Relaxed crystal structures

UPt2 (Cmcm), relaxed in r2SCAN:
{"group": "Cmcm", "cell": {"a": 4.158, "b": 9.968, "c": 5.693}, "sites": [["U", "4c", 0, 0.3294, 0.25], ["Pt", "4c", 0, 0.6341, 0.25], ["Pt", "4a", 0, 0, 0]]}

UPt3 (R-3m), relaxed in r2SCAN:
{"group": "R-3m", "cell": {"a": 5.847, "c": 21.717}, "sites": [["U", "3a", 0, 0, 0], ["U", "6c", 0, 0, 0.2198], ["Pt", "9e", 0.5, 0, 0], ["Pt", "18h", 0.4939, 0.5061, 0.2231]]}

UPt3 (I4/mmm), relaxed in r2SCAN:
{"group": "I4/mmm", "cell": {"a": 4.117, "c": 8.456}, "sites": [["U", "2a", 0, 0, 0], ["Pt", "2b", 0, 0, 0.5], ["Pt", "4d", 0, 0.5, 0.25]]}

La2Pt6H (Fm-3m), no spin, relaxed in r2SCAN:
{"group": "Fm-3m", "cell": {"a": 8.475}, "sites": [["La", "8c", 0.25, 0.25, 0.25], ["Pt", "24e", 0.2521, 0, 0], ["H", "4a", 0, 0, 0]]}
